Relaxed structures: Fm-3m La(100) on R-3m Ti5Al2C3(0001)

3 cells of La(100) on 5 of Ti5Al2C3(0001), with [001] along [10-10]; the film is strained by +0.9% and −2.9% in the plane and +2.5% along its normal. The learned potential PET-MAD placed the film on the substrate, for up to three pairs of terminations. DFT then relaxed up to 6 Å on each side of the interface, with the rest of the substrate held and the rest of the film rigid, and the same atoms of each slab alone.

The interface (Al10C15La15Ti25), relaxed in r2SCAN+rVV10:
65
Lattice="0 5.3017 0 -7.6524 -2.6509 0 0 0 40.32" pbc="T T F"
Al -6.116 -1.769 6.667
Al -7.647 0.882 6.667
Al -4.586 0.882 6.667
Al -1.525 0.882 6.667
Al -3.056 3.533 6.667
Ti -6.121 0 8.897
Ti -3.06 0 8.897
Ti -7.652 2.65 8.897
Ti -4.591 2.65 8.897
Ti -1.53 2.65 8.897
C -7.651 -0.884 10.057
C -4.591 -0.884 10.057
C -6.121 1.766 10.057
C -3.06 1.766 10.057
C -1.53 4.417 10.057
Ti -6.121 -1.768 11.201
Ti -7.652 0.883 11.201
Ti -4.591 0.883 11.201
Ti -1.53 0.883 11.201
Ti -3.06 3.534 11.201
Al -6.122 0 13.45
Al -3.061 0 13.45
Al 0 0 13.45
Al -4.591 2.651 13.45
Al -1.53 2.651 13.45
Ti -6.122 -1.767 15.733
Ti -4.591 0.884 15.733
Ti -1.53 0.884 15.733
Ti -3.061 3.534 15.733
Ti 0 3.534 15.733
C -4.591 -0.876 16.802
C -6.124 1.772 16.806
C -3.058 1.772 16.806
C -0.002 1.769 16.81
C -1.528 4.42 16.81
Ti -6.134 0.004 18.092
Ti -3.05 0.004 18.093
Ti -0.009 0.001 18.108
Ti -4.591 2.657 18.081
Ti -1.522 2.652 18.108
C -6.134 -1.764 19.378
C -4.59 0.901 19.368
C -1.53 0.877 19.423
C -3.05 3.537 19.38
C -0.001 3.529 19.425
Ti -4.593 -0.864 20.392
Ti -6.106 1.784 20.44
Ti -3.077 1.783 20.443
Ti -7.641 -0.898 20.499
Ti -1.545 4.407 20.501
La -4.569 -1.012 23.087
La -2.043 1.645 23.321
La -7.08 1.66 23.318
La -7.115 -0.973 25.821
La -2.021 4.354 25.805
La -4.55 1.675 25.988
La -4.566 -0.974 28.559
La -7.117 1.676 28.559
La -2.016 1.677 28.559
La -7.123 -0.984 31.348
La -4.572 1.667 31.348
La -2.021 4.318 31.348
La -4.578 -0.986 33.728
La -7.129 1.665 33.728
La -2.028 1.665 33.728

The strained slab of Fm-3m La(100) alone (La15), relaxed in r2SCAN+rVV10:
15
Lattice="0 5.3017 0 -7.6524 -2.6509 0 0 0 24" pbc="T T F"
La -4.575 -0.907 7.027
La -7.128 1.746 7.029
La -2.024 1.745 7.028
La -7.121 -0.902 9.446
La -4.575 1.746 9.442
La -2.022 4.398 9.444
La -4.572 -0.9 12.014
La -7.123 1.751 12.014
La -2.022 1.751 12.014
La -7.129 -0.909 14.803
La -4.578 1.742 14.803
La -2.027 4.393 14.803
La -4.584 -0.911 17.183
La -7.135 1.74 17.183
La -2.034 1.74 17.183

The interface (Al10C15La15Ti25), relaxed in r2SCAN+rVV10:
65
Lattice="0 5.3017 0 -7.6524 -2.6509 0 0 0 40.32" pbc="T T F"
Ti -4.593 -0.883 6.623
Ti -6.123 1.768 6.623
Ti -3.062 1.768 6.623
Ti -0.001 1.768 6.623
Ti -1.532 4.419 6.623
C -6.122 0 7.669
C -3.061 0 7.669
C 0 0 7.669
C -4.592 2.651 7.669
C -1.531 2.651 7.669
Ti -6.124 -1.766 8.987
Ti -4.593 0.885 8.987
Ti -1.532 0.885 8.987
Ti -3.063 3.536 8.987
Ti -0.002 3.536 8.987
C -7.651 -0.883 10.267
C -4.591 -0.883 10.267
C -6.121 1.767 10.267
C -3.06 1.767 10.267
C -1.53 4.418 10.267
Ti -6.122 0 11.342
Ti -3.061 0 11.342
Ti 0 0 11.342
Ti -4.591 2.651 11.342
Ti -1.53 2.651 11.342
Al -6.122 -1.767 13.625
Al -4.591 0.884 13.625
Al -1.53 0.884 13.625
Al -3.061 3.534 13.625
Al 0 3.534 13.625
Ti -7.652 -2.642 15.905
Ti -6.126 0.009 15.906
Ti -3.065 0 15.899
Ti -4.599 2.65 15.9
Ti -1.53 2.65 15.898
C -4.597 -0.88 17.04
C -6.121 1.777 17.049
C -3.065 1.758 17.041
C -0.008 1.778 17.047
C -1.532 4.42 17.037
Ti -6.13 -1.743 18.199
Ti -4.59 0.883 18.204
Ti -1.54 0.882 18.197
Ti -3.065 3.52 18.161
Ti -0.001 3.557 18.2
Al -4.684 2.682 20.418
Al -1.468 2.672 20.4
Al -7.637 -2.447 20.5
Al -3.057 -0.307 20.509
Al -6.142 0.192 20.503
La -3.058 1.609 23.006
La -5.694 -1.353 23.237
La -0.473 3.942 23.198
La -5.556 1.456 25.944
La -0.577 1.464 25.971
La -3.08 4.031 25.968
La -5.605 -1.244 28.569
La -3.054 1.407 28.569
La -0.503 4.058 28.569
La -5.61 1.397 31.358
La -0.508 1.397 31.358
La -3.059 4.048 31.358
La -5.617 -1.255 33.738
La -3.066 1.395 33.738
La -0.515 4.046 33.738

The interface (Al10C15La15Ti25), relaxed in r2SCAN+rVV10:
65
Lattice="0 5.3017 0 -7.6524 -2.6509 0 0 0 40.32" pbc="T T F"
Ti -6.124 -0.004 6.608
Ti -3.063 -0.004 6.608
Ti -4.593 2.647 6.608
Ti -1.532 2.647 6.608
Ti -0.002 5.298 6.608
C -4.592 -0.886 7.757
C -6.123 1.765 7.757
C -3.062 1.765 7.757
C -0.001 1.765 7.757
C -1.532 4.416 7.757
Ti -6.122 -1.769 8.902
Ti -4.592 0.882 8.902
Ti -1.531 0.882 8.902
Ti -3.061 3.533 8.902
Ti -0.001 3.533 8.902
Al -6.122 0 11.16
Al -3.061 0 11.16
Al 0 0 11.16
Al -4.591 2.651 11.16
Al -1.53 2.651 11.16
Ti -6.122 -1.767 13.444
Ti -4.591 0.884 13.444
Ti -1.53 0.884 13.444
Ti -3.061 3.534 13.444
Ti 0 3.534 13.444
C -4.591 -0.884 14.522
C -6.122 1.767 14.522
C -3.061 1.767 14.522
C 0 1.767 14.522
C -1.53 4.418 14.522
Ti -6.123 -0.004 15.815
Ti -3.061 -0.001 15.812
Ti -4.595 2.651 15.811
Ti -1.528 2.652 15.812
Ti 0 5.297 15.815
C -6.118 -1.778 17.103
C -4.595 0.881 17.099
C -1.528 0.88 17.1
C -3.061 3.546 17.105
C -0.004 3.525 17.105
Ti -7.648 -0.899 18.183
Ti -4.591 -0.881 18.185
Ti -6.126 1.752 18.186
Ti -3.061 1.781 18.151
Ti -1.532 4.423 18.19
Al -4.658 2.64 20.407
Al -1.437 2.627 20.424
Al -6.135 -0.208 20.519
Al -3.076 0.329 20.516
Al -7.637 2.459 20.52
La -3.061 3.726 23.008
La -5.656 1.394 23.211
La -0.446 1.384 23.251
La -5.543 -1.404 25.974
La -3.049 1.325 25.993
La -0.584 3.912 25.963
La -5.623 1.281 28.582
La -0.522 1.281 28.582
La -3.073 3.932 28.582
La -5.629 -1.379 31.371
La -3.078 1.272 31.371
La -0.527 3.923 31.371
La -5.636 1.27 33.751
La -0.534 1.27 33.751
La -3.085 3.921 33.751
